Relaxed structures from a DFT study of C on Si's site near the interface of SiO2 on 4H-SiC(1-100)

They can include metastable forms and reference structures, such as a clean host or a free molecule. Learned potentials proposed many of the starting structures, and made any amorphous part.

A periodic cell (C81H4O69Si111, charge +1, net moment 1 μB), relaxed in r2SCAN:
265
Lattice="12.3112 0 0 0 10.0772 0 -0.1149 0.7693 25.09" pbc="T T T"
Si 7.627 5.152 0.173
Si 4.535 5.278 0.171
C 7.791 7.061 0.18
C 1.497 7.187 0.248
C 4.624 7.194 0.156
H 3.066 10.041 0.2
Si 10.752 5.128 0.343
Si 1.489 5.295 0.317
C 10.747 7.026 0.355
Si 6.103 2.693 1.14
Si 3.036 2.787 1.123
C 9.159 4.542 1.128
C 6.084 4.579 1.053
Si 3.069 7.77 1.145
Si 6.167 7.783 1.075
Si 9.191 2.696 1.229
Si 12.302 2.654 1.164
C -0.005 4.544 1.18
C 3.045 4.682 1.191
Si 9.22 7.782 1.221
Si 12.293 7.776 1.201
C 3.06 9.636 1.222
C 12.236 9.647 1.212
C 6.18 9.659 1.166
C 9.203 9.66 1.186
C 1.537 2.095 2.035
C 4.561 2.107 2.011
Si 1.508 0.203 2.057
Si 4.611 0.21 2.051
Si 7.671 0.197 2.1
Si 10.724 0.197 2.123
C 7.641 2.089 2.071
C 10.749 2.088 2.08
Si 6.118 5.22 2.876
Si 9.186 5.214 2.916
C 3.066 7.147 2.931
C 6.16 7.12 2.858
C 9.214 7.112 2.947
Si 12.286 5.208 2.956
Si 3.055 5.257 2.954
C 12.285 7.11 2.953
Si 1.52 2.714 3.821
Si 4.581 2.715 3.804
Si 7.658 2.713 3.831
Si 10.745 2.71 3.842
C 1.517 4.605 3.845
C 4.597 4.609 3.812
C 7.651 4.599 3.8
C 10.73 4.6 3.823
Si 7.668 7.739 3.825
Si 1.521 7.757 3.836
Si 4.616 7.761 3.804
C 1.507 9.644 3.834
C 4.626 9.647 3.844
C 7.677 9.623 3.847
Si 10.747 7.744 3.859
C 10.721 9.629 3.891
Si 3.061 0.192 4.713
Si 12.279 0.193 4.737
C 3.052 2.087 4.702
C 6.123 2.084 4.689
C 9.202 2.084 4.715
C 12.287 2.089 4.713
Si 6.17 0.199 4.752
Si 9.17 0.195 4.777
Si 1.51 5.235 5.62
Si 4.611 5.227 5.596
Si 7.664 5.216 5.592
Si 10.724 5.226 5.61
C 1.515 7.131 5.614
C 4.628 7.144 5.59
C 7.674 7.109 5.592
C 10.726 7.136 5.628
Si 3.049 2.711 6.473
Si 6.145 2.653 6.47
Si 9.198 2.655 6.503
Si 12.278 2.713 6.487
C 3.061 4.604 6.495
C 6.141 4.559 6.473
C 9.193 4.562 6.491
C 12.268 4.605 6.499
Si 3.07 7.749 6.49
Si 12.276 7.75 6.512
Si 6.173 7.777 6.498
Si 9.176 7.776 6.515
C 3.078 9.637 6.484
C 12.258 9.636 6.504
C 6.305 9.698 6.577
C 9.048 9.7 6.598
C 4.591 2.08 7.33
C 7.671 1.88 7.355
C 1.501 2.086 7.357
C 10.757 2.091 7.4
Si 1.509 10.268 7.381
Si 4.639 10.27 7.371
C 7.679 10.256 7.373
Si 10.708 10.277 7.413
Si 6.129 5.215 8.232
C 6.148 7.108 8.24
Si 3.057 5.228 8.284
Si 9.208 5.219 8.261
Si 12.265 5.231 8.285
C -0.034 7.122 8.29
C 3.064 7.121 8.27
C 9.214 7.114 8.265
C 7.68 9.702 8.938
Si 1.49 2.703 9.129
Si 4.593 2.713 9.079
Si 7.668 2.658 9.101
C 7.66 4.562 9.077
Si 4.625 7.732 9.14
Si 7.678 7.781 9.104
C 4.597 9.615 9.117
Si 10.758 2.721 9.185
C 1.492 4.592 9.151
C 4.61 4.598 9.165
C 10.731 4.609 9.211
Si 1.517 7.747 9.158
Si 10.733 7.748 9.184
C 1.505 9.633 9.154
C 10.762 9.636 9.172
C 3.056 2.05 9.913
Si 6.145 10.275 9.931
C 6.108 2.075 9.951
C 9.204 2.083 10.015
Si 3.064 10.23 10.007
Si 9.207 10.283 9.989
C -0.012 2.101 10.108
Si -0.021 10.273 10.084
Si 7.65 5.237 10.819
Si 1.486 5.239 10.921
C 1.522 7.13 10.933
C 4.666 7.118 10.923
C 7.684 7.154 10.894
Si 4.649 5.226 10.98
Si 10.724 5.262 11.018
C 10.716 7.152 10.988
Si 3.039 2.705 11.611
Si 6.068 2.685 11.7
C 3.037 4.592 11.745
C 6.163 9.682 11.705
Si 9.215 2.691 11.781
C 6.213 4.558 11.845
C 9.118 4.571 11.77
Si 3.114 7.7 11.778
Si -0.027 7.766 11.811
Si 6.182 7.809 11.805
C 3.081 9.572 11.787
C 9.21 9.697 11.788
Si -0.013 2.758 11.927
C -0.044 4.651 11.93
Si 9.174 7.823 11.852
C -0.015 9.628 11.877
C 4.523 2.094 12.584
C 7.605 2.122 12.623
Si 4.612 10.28 12.62
Si 7.655 10.331 12.646
C 1.617 2.049 12.651
C 10.731 2.086 12.711
Si 1.573 10.221 12.691
Si 10.756 10.29 12.771
O 8.701 4.948 13.139
O 3.288 6.928 13.231
O 12.242 7.108 13.312
O 6.386 7.5 13.432
Si 7.153 4.459 13.513
Si 2.994 5.337 13.456
O 8.972 7.567 13.482
Si 0.081 5.511 13.621
H 10.66 2.47 13.739
O 2.127 2.52 13.947
O 7.322 2.839 13.867
H 4.685 9.807 14.018
Si 3.772 2.771 14.127
O 1.565 5.247 14.195
O 1.735 9.709 14.217
O 7.611 9.723 14.159
O 4.01 4.399 14.322
Si 7.655 8.094 14.317
O 10.8 9.815 14.339
O 11.377 5.094 14.8
O 6.636 5.126 14.852
O 4.207 2.068 15.487
O 2.782 7.73 15.748
Si 1.754 8.992 15.665
O 7.644 7.817 15.909
O 0.224 8.518 15.942
Si 11.176 9.411 15.873
Si 11.335 4.692 16.369
Si 6.106 5.159 16.379
O 11.012 3.107 16.454
O 5.071 6.406 16.459
O 9.945 8.678 16.591
O 11.512 0.625 16.766
Si 3.979 7.52 16.837
O 2.271 10.093 16.75
Si 4.199 2.833 16.918
O 5.49 3.778 16.954
O 2.958 3.857 17.084
O 0.455 4.937 17.125
O 10.131 5.471 17.094
O 4.615 9.02 17.098
Si 8.495 8.353 17.225
O 7.429 5.265 17.25
Si 11.695 2.035 17.457
O 0.933 2.428 17.705
Si 3.579 10.146 17.722
Si 1.534 3.93 17.826
O 4.167 1.568 17.935
O 7.767 9.642 17.947
Si 8.798 5.54 18.009
O 3.248 7.096 18.228
O 8.659 7.149 18.336
O 11.031 2.129 18.922
O 8.891 4.373 19.153
O 3.174 9.592 19.195
O 1.807 4.342 19.365
Si 8.015 10.205 19.481
Si 3.326 8.014 19.563
O 9.588 9.787 19.61
O 7.89 1.786 19.768
O 4.807 7.777 20.161
Si 8.561 3.244 20.303
O 11.691 8.154 20.351
Si 11.282 2.16 20.522
O 2.085 7.61 20.494
O 7.015 9.316 20.463
Si 10.674 9.379 20.728
Si 1.205 4.34 20.863
O 0.202 3.08 21.007
O 11.536 10.719 21.044
O 9.905 2.789 21.093
O 0.388 5.736 21.072
Si 0.607 7.342 21.078
Si 6.111 8.072 21.058
O 6.939 6.679 21.233
O 7.778 4.169 21.43
O 2.436 4.146 21.94
O 9.68 8.982 21.941
Si 7.794 5.635 22.144
O 9.239 6.417 22.347
O 5.516 8.347 22.537
O 0.599 7.902 22.591
Si 9.372 7.884 23.039
O 2.942 8.952 23.119
Si 2.744 4.509 23.483
Si 1.411 8.792 23.647
Si 4.484 8.929 23.609
O 7.31 5.466 23.701
O 0.779 10.307 23.706
O 4.963 10.497 23.747
O 4.095 5.422 23.753
O 7.65 0.894 23.867
O 10.501 0.867 23.898
O 1.462 5.427 23.909
O 8.014 8.25 23.916
H 10.702 5.49 24.02
O 10.621 8.142 24.065
Si 11.988 1.044 24.573
Si 6.173 1.121 24.556
Si 9.076 1.21 24.599
O 2.862 3.267 24.568
O -0.09 2.662 24.774
O 5.965 2.73 24.75
O 9.086 2.83 24.816

A periodic cell (C81H4O69Si111, charge -1, net moment 1 μB), relaxed in r2SCAN:
265
Lattice="12.3112 0 0 0 10.0772 0 -0.1149 0.7693 25.09" pbc="T T T"
Si 7.629 5.167 0.199
Si 4.533 5.274 0.183
C 7.766 7.069 0.214
C 4.612 7.191 0.163
H 3.059 10.039 0.207
Si 1.483 5.293 0.336
C 1.496 7.184 0.255
Si 10.754 5.14 0.359
C 10.749 7.034 0.382
Si 6.098 2.693 1.147
Si 3.032 2.783 1.136
C 9.158 4.541 1.132
C 6.078 4.574 1.052
Si 6.17 7.771 1.067
Si 9.19 2.699 1.237
Si 12.295 2.652 1.175
C 12.302 4.536 1.186
C 3.042 4.676 1.193
Si 3.065 7.764 1.15
Si 9.219 7.757 1.209
Si 12.284 7.761 1.204
C 3.054 9.632 1.228
C 12.232 9.639 1.22
C 6.171 9.655 1.173
C 9.196 9.653 1.193
C 1.531 2.09 2.043
C 4.556 2.103 2.015
Si 1.503 0.198 2.064
Si 4.607 0.206 2.056
Si 7.668 0.191 2.102
Si 10.716 0.189 2.127
C 7.636 2.087 2.076
C 10.744 2.082 2.085
Si 6.122 5.22 2.877
Si 9.179 5.214 2.919
C 3.065 7.143 2.935
C 6.155 7.117 2.86
Si 12.289 5.206 2.962
Si 3.05 5.255 2.96
C 9.214 7.109 2.955
C 12.288 7.107 2.96
Si 1.515 2.715 3.834
Si 4.576 2.713 3.81
Si 7.653 2.714 3.841
Si 10.739 2.708 3.846
C 1.516 4.602 3.846
C 4.595 4.606 3.815
C 7.647 4.596 3.801
C 10.728 4.597 3.828
Si 7.669 7.731 3.819
Si 1.518 7.751 3.839
Si 4.618 7.756 3.802
C 1.503 9.639 3.84
C 4.62 9.642 3.846
C 7.672 9.618 3.85
Si 10.746 7.736 3.855
C 10.718 9.624 3.894
Si 3.059 0.19 4.713
Si 12.275 0.189 4.737
C 3.048 2.083 4.704
C 6.114 2.078 4.69
C 9.198 2.079 4.716
C 12.278 2.085 4.715
Si 6.166 0.194 4.75
Si 9.166 0.192 4.774
Si 1.509 5.219 5.622
Si 4.607 5.226 5.604
Si 7.662 5.201 5.592
Si 10.725 5.225 5.618
C 1.517 7.122 5.619
C 4.626 7.14 5.591
C 7.673 7.102 5.593
C 10.728 7.133 5.629
Si 3.038 2.712 6.472
Si 6.144 2.652 6.467
Si 9.188 2.655 6.498
Si 12.278 2.714 6.485
C 3.06 4.601 6.498
C 6.138 4.555 6.474
C 9.192 4.559 6.491
C 12.266 4.602 6.503
Si 3.071 7.744 6.489
Si 12.276 7.745 6.509
Si 6.173 7.773 6.494
Si 9.176 7.771 6.51
C 3.076 9.633 6.486
C 12.256 9.633 6.506
C 6.302 9.695 6.577
C 9.044 9.697 6.597
C 4.585 2.079 7.33
C 7.665 1.875 7.356
C 1.494 2.082 7.361
C 10.75 2.09 7.4
Si 1.507 10.267 7.377
Si 4.638 10.268 7.367
C 7.677 10.253 7.369
Si 10.704 10.276 7.408
Si 6.123 5.212 8.226
C 6.149 7.105 8.242
Si 3.063 5.226 8.278
Si 9.214 5.217 8.253
Si 12.259 5.229 8.28
C -0.033 7.12 8.292
C 3.064 7.118 8.273
C 9.214 7.111 8.265
C 7.679 9.697 8.939
Si 1.486 2.701 9.125
Si 4.589 2.712 9.078
Si 7.664 2.655 9.097
C 7.66 4.559 9.073
Si 4.625 7.729 9.134
Si 7.679 7.777 9.099
C 4.595 9.612 9.118
Si 10.752 2.72 9.184
C 1.492 4.591 9.151
C 4.609 4.594 9.167
C 10.73 4.606 9.213
Si 1.518 7.744 9.152
Si 10.733 7.747 9.176
C 1.504 9.63 9.155
C 10.76 9.634 9.172
C 3.05 2.047 9.909
C 6.104 2.071 9.949
Si 6.145 10.274 9.925
C 9.198 2.08 10.014
Si 3.063 10.229 10
Si 9.204 10.282 9.982
C -0.017 2.1 10.107
Si -0.022 10.275 10.075
Si 7.65 5.231 10.812
Si 1.485 5.237 10.915
C 1.522 7.128 10.934
C 4.665 7.112 10.924
C 7.684 7.151 10.896
Si 4.649 5.217 10.973
Si 10.721 5.257 11.013
C 10.717 7.15 10.988
Si 3.04 2.704 11.601
Si 6.066 2.683 11.693
C 3.035 4.59 11.746
C 6.162 9.677 11.704
Si 9.208 2.691 11.778
C 6.213 4.557 11.845
C 9.12 4.571 11.765
Si 3.115 7.697 11.772
Si -0.027 7.765 11.805
Si 6.18 7.805 11.799
Si 9.175 7.821 11.845
C 3.08 9.569 11.788
C 9.208 9.695 11.788
Si -0.018 2.756 11.919
C -0.044 4.652 11.93
C -0.016 9.627 11.876
C 1.612 2.05 12.641
C 4.519 2.09 12.582
C 7.602 2.121 12.613
Si 4.612 10.278 12.611
Si 7.651 10.334 12.633
C 10.729 2.087 12.707
Si 1.573 10.225 12.677
Si 10.753 10.292 12.757
O 8.7 4.947 13.142
O 3.285 6.926 13.232
O 12.244 7.11 13.313
Si 2.99 5.334 13.447
O 6.386 7.504 13.435
Si 7.155 4.45 13.503
O 8.976 7.571 13.485
Si 0.086 5.511 13.61
H 10.656 2.468 13.735
O 2.123 2.52 13.945
O 7.308 2.837 13.872
H 4.686 9.808 14.013
Si 3.767 2.77 14.112
O 1.565 5.249 14.202
O 1.729 9.724 14.215
O 7.612 9.731 14.156
O 4.004 4.398 14.326
Si 7.657 8.102 14.307
O 10.799 9.821 14.338
O 6.646 5.126 14.849
O 11.385 5.103 14.805
O 4.195 2.072 15.483
O 2.78 7.741 15.743
Si 1.752 9.003 15.654
O 7.648 7.83 15.907
O 0.224 8.527 15.946
Si 11.176 9.419 15.864
Si 11.333 4.699 16.367
Si 6.104 5.164 16.365
O 5.071 6.415 16.446
O 11.011 3.114 16.461
O 9.951 8.69 16.598
O 2.269 10.098 16.749
O 11.514 0.634 16.762
Si 3.981 7.529 16.824
Si 4.192 2.841 16.906
O 5.483 3.787 16.948
O 2.952 3.866 17.087
O 0.447 4.943 17.143
O 10.122 5.472 17.089
O 4.617 9.031 17.087
Si 8.496 8.363 17.222
O 7.414 5.275 17.259
Si 11.694 2.04 17.459
O 0.932 2.434 17.71
Si 3.58 10.153 17.714
Si 1.532 3.937 17.835
O 4.164 1.577 17.93
Si 8.79 5.545 18.008
O 7.771 9.649 17.955
O 3.254 7.105 18.216
O 8.66 7.156 18.332
O 11.031 2.128 18.923
O 8.887 4.374 19.147
O 3.182 9.597 19.187
O 1.815 4.343 19.373
Si 8.017 10.207 19.495
Si 3.334 8.018 19.557
O 9.59 9.791 19.619
O 7.89 1.793 19.777
O 4.818 7.78 20.141
Si 8.558 3.258 20.315
O 11.696 8.164 20.352
Si 11.281 2.163 20.526
O 2.086 7.609 20.471
O 7.01 9.321 20.467
Si 10.67 9.378 20.749
Si 1.208 4.346 20.873
O 11.535 0.647 21.046
O 0.202 3.086 20.999
O 9.908 2.801 21.091
O 0.388 5.742 21.06
Si 0.612 7.35 21.08
Si 6.108 8.072 21.07
O 6.933 6.68 21.235
O 7.782 4.187 21.433
O 2.431 4.151 21.949
O 9.675 8.982 21.948
Si 7.8 5.655 22.167
O 9.241 6.435 22.341
O 5.482 8.345 22.528
O 0.622 7.905 22.583
Si 9.377 7.896 23.078
O 2.935 8.967 23.125
Si 2.737 4.514 23.503
Si 4.474 8.927 23.629
O 7.311 5.475 23.713
Si 1.407 8.791 23.668
O 0.765 10.303 23.706
O 4.968 10.493 23.746
O 4.089 5.426 23.753
O 7.647 0.896 23.872
O 10.494 0.867 23.902
O 1.454 5.429 23.916
O 7.998 8.245 23.904
H 10.698 5.504 24.034
O 10.656 8.126 24.051
Si 11.979 1.036 24.591
Si 6.171 1.115 24.572
Si 9.07 1.204 24.619
O 2.855 3.264 24.572
O -0.093 2.654 24.78
O 5.959 2.725 24.755
O 9.08 2.826 24.823

A periodic cell (C81H4O69Si111, charge -2), relaxed in r2SCAN:
265
Lattice="12.3112 0 0 0 10.0772 0 -0.1149 0.7693 25.09" pbc="T T T"
Si 7.629 5.189 0.196
Si 4.532 5.303 0.18
C 7.764 7.093 0.202
C 1.492 7.209 0.243
C 4.605 7.217 0.154
H 3.027 10.056 0.175
Si 1.481 5.319 0.321
Si 10.755 5.168 0.359
C 10.747 7.059 0.376
C 6.077 4.599 1.046
Si 6.098 2.711 1.129
Si 3.028 2.805 1.128
C 9.158 4.564 1.124
Si 3.058 7.792 1.145
Si 6.165 7.8 1.06
C 6.164 9.681 1.138
Si 9.189 2.718 1.219
Si 12.299 2.673 1.161
C -0.005 4.562 1.176
C 3.036 4.702 1.183
Si 9.217 7.786 1.202
Si 12.281 7.789 1.199
C 3.043 9.657 1.198
C 9.2 9.679 1.16
C 12.236 9.665 1.195
Si 4.597 0.226 2.033
C 1.53 2.111 2.032
C 4.55 2.128 1.99
C 7.635 2.107 2.046
Si 1.501 0.216 2.058
Si 7.667 0.205 2.072
Si 10.719 0.21 2.112
C 10.749 2.108 2.059
C 6.146 7.138 2.846
Si 6.109 5.245 2.878
Si 9.185 5.24 2.92
C 9.212 7.13 2.942
C 3.057 7.167 2.927
Si 12.284 5.233 2.96
Si 3.047 5.281 2.956
C 12.283 7.133 2.953
Si 1.514 2.726 3.827
Si 4.57 2.735 3.791
Si 7.652 2.735 3.818
Si 10.745 2.73 3.827
C 1.513 4.62 3.843
C 4.584 4.63 3.803
C 7.645 4.623 3.79
C 10.732 4.622 3.814
Si 1.513 7.777 3.839
Si 4.615 7.797 3.797
Si 7.665 7.759 3.806
C 7.666 9.62 3.785
C 1.499 9.662 3.836
C 4.615 9.677 3.802
Si 10.734 7.78 3.853
C 10.708 9.659 3.858
C 6.103 2.115 4.649
Si 3.071 0.201 4.705
Si 6.21 0.232 4.736
Si 12.252 0.201 4.73
C 3.047 2.101 4.696
C 9.209 2.119 4.675
C 12.279 2.102 4.707
Si 9.095 0.236 4.778
Si 1.506 5.246 5.625
Si 7.659 5.247 5.588
Si 4.603 5.258 5.591
Si 10.722 5.257 5.606
C 1.511 7.143 5.618
C 7.668 7.134 5.584
C 4.624 7.167 5.586
C 10.718 7.16 5.625
Si 6.135 2.701 6.424
Si 3.053 2.711 6.475
Si 9.196 2.705 6.456
Si 12.263 2.713 6.488
C 3.058 4.609 6.492
C 6.127 4.593 6.458
C 9.197 4.598 6.476
C 12.262 4.609 6.495
Si 3.074 7.763 6.492
Si 6.18 7.811 6.509
Si 9.159 7.81 6.529
Si 12.262 7.764 6.513
C 3.083 9.648 6.488
C 12.241 9.648 6.508
C 6.273 9.709 6.49
C 9.062 9.709 6.527
C 7.667 0.433 6.593
C 7.663 1.9 7.202
C 4.601 2.084 7.321
C 1.495 2.087 7.353
C 10.734 2.095 7.391
Si 1.504 10.266 7.374
Si 4.679 10.264 7.37
Si 10.655 10.271 7.415
Si 6.139 5.208 8.234
Si 3.062 5.219 8.284
Si 9.194 5.212 8.263
Si 12.255 5.222 8.284
C 3.067 7.112 8.275
C 6.162 7.099 8.258
C 9.196 7.102 8.283
C 12.269 7.114 8.293
Si 7.667 2.542 9.052
Si 1.487 2.686 9.127
Si 4.609 2.681 9.08
C 7.657 4.5 9.067
C 1.49 4.578 9.148
Si 4.641 7.721 9.144
C 4.611 9.599 9.136
Si 10.736 2.691 9.185
C 4.613 4.575 9.167
C 10.725 4.587 9.209
Si 1.514 7.735 9.151
Si 10.714 7.74 9.186
Si 7.679 7.779 9.192
C 1.503 9.622 9.157
C 10.749 9.621 9.194
C 7.69 9.56 9.322
C 3.055 2.03 9.91
C 6.107 2.017 9.957
C 9.201 2.027 10.023
Si 3.075 10.207 10.003
Si 6.177 10.2 10.008
C -0.016 2.082 10.106
Si 9.177 10.211 10.063
Si -0.035 10.252 10.082
Si 7.649 5.168 10.825
Si 1.484 5.217 10.913
C 1.517 7.107 10.934
C 4.666 7.086 10.939
Si 4.655 5.194 10.976
Si 10.711 5.232 11.011
C 7.68 7.052 10.971
C 10.709 7.124 11.004
Si 3.038 2.671 11.607
Si 6.073 2.627 11.697
C 3.033 4.562 11.746
Si 9.206 2.639 11.781
C 9.126 4.512 11.77
Si -0.035 7.743 11.809
Si 3.112 7.675 11.772
Si 6.182 7.764 11.848
C 3.07 9.544 11.8
C 6.115 9.638 11.821
Si -0.019 2.728 11.922
C 6.204 4.499 11.855
C -0.046 4.626 11.928
Si 9.166 7.778 11.895
C -0.021 9.604 11.891
C 9.239 9.656 11.897
C 1.61 2.024 12.646
C 4.514 2.059 12.594
C 7.603 2.075 12.637
C 10.736 2.059 12.72
Si 1.564 10.196 12.679
Si 4.58 10.241 12.679
Si 7.647 10.283 12.693
Si 10.761 10.262 12.811
O 8.703 4.901 13.144
O 3.269 6.902 13.238
O 12.247 7.084 13.321
Si 2.986 5.308 13.445
Si 7.157 4.41 13.504
O 6.378 7.452 13.495
O 8.978 7.518 13.545
Si 0.083 5.483 13.602
H 10.66 2.466 13.737
O 7.31 2.802 13.892
O 2.12 2.493 13.955
Si 3.765 2.749 14.113
H 4.543 9.824 14.1
O 1.56 5.217 14.201
O 1.704 9.697 14.225
O 7.61 9.686 14.227
O 3.998 4.379 14.334
Si 7.655 8.056 14.348
O 10.861 9.836 14.409
O 11.384 5.072 14.804
O 6.663 5.084 14.864
O 4.192 2.064 15.495
O 2.801 7.728 15.748
Si 1.764 8.985 15.659
Si 11.201 9.396 15.922
O 7.653 7.779 15.955
O 0.249 8.502 16.006
Si 11.336 4.662 16.359
Si 6.119 5.141 16.372
O 11.033 3.071 16.456
O 5.085 6.393 16.459
O 9.965 8.653 16.628
O 2.293 10.089 16.744
Si 3.999 7.513 16.827
O 11.518 0.584 16.872
Si 4.198 2.829 16.914
O 5.489 3.772 16.968
O 2.96 3.855 17.111
O 0.446 4.915 17.142
O 10.124 5.426 17.095
O 4.636 9.013 17.1
Si 8.509 8.33 17.246
O 7.418 5.252 17.286
Si 11.705 2.023 17.489
O 0.946 2.412 17.734
Si 3.597 10.141 17.713
Si 1.534 3.921 17.843
O 4.18 1.564 17.939
Si 8.8 5.519 18.02
O 7.779 9.621 17.973
O 3.265 7.091 18.219
O 8.684 7.126 18.361
O 11.037 2.18 18.948
O 8.9 4.355 19.166
O 3.188 9.588 19.186
O 1.802 4.34 19.381
Si 8.026 10.199 19.503
Si 3.344 8.01 19.554
O 9.605 9.807 19.617
O 7.891 1.784 19.789
O 4.83 7.778 20.137
Si 8.561 3.246 20.333
O 11.71 8.173 20.336
Si 11.285 2.174 20.549
O 2.098 7.599 20.473
O 7.023 9.316 20.482
Si 10.686 9.385 20.741
Si 1.206 4.357 20.883
O 11.555 0.651 21.038
O 0.198 3.101 21.038
O 9.902 2.783 21.122
O 0.384 5.753 21.063
Si 0.62 7.36 21.077
Si 6.113 8.069 21.076
O 6.935 6.675 21.236
O 7.785 4.185 21.444
O 2.441 4.173 21.945
O 9.687 8.984 21.934
Si 7.808 5.657 22.17
O 9.247 6.443 22.336
O 5.478 8.338 22.527
O 0.622 7.928 22.572
Si 9.381 7.907 23.071
O 2.934 8.985 23.109
Si 2.742 4.539 23.5
Si 4.472 8.946 23.621
O 4.094 5.448 23.749
O 7.319 5.487 23.713
Si 1.407 8.816 23.659
O 0.768 10.329 23.681
O 4.976 10.511 23.706
O 7.65 0.928 23.844
O 10.502 0.899 23.874
O 1.457 5.458 23.9
O 7.998 8.254 23.888
H 10.701 5.527 24.035
O 10.657 8.147 24.043
Si 6.171 1.139 24.546
Si 11.985 1.062 24.574
Si 9.077 1.23 24.595
O 2.851 3.288 24.561
O 5.953 2.75 24.728
O -0.084 2.682 24.76
O 9.088 2.855 24.798
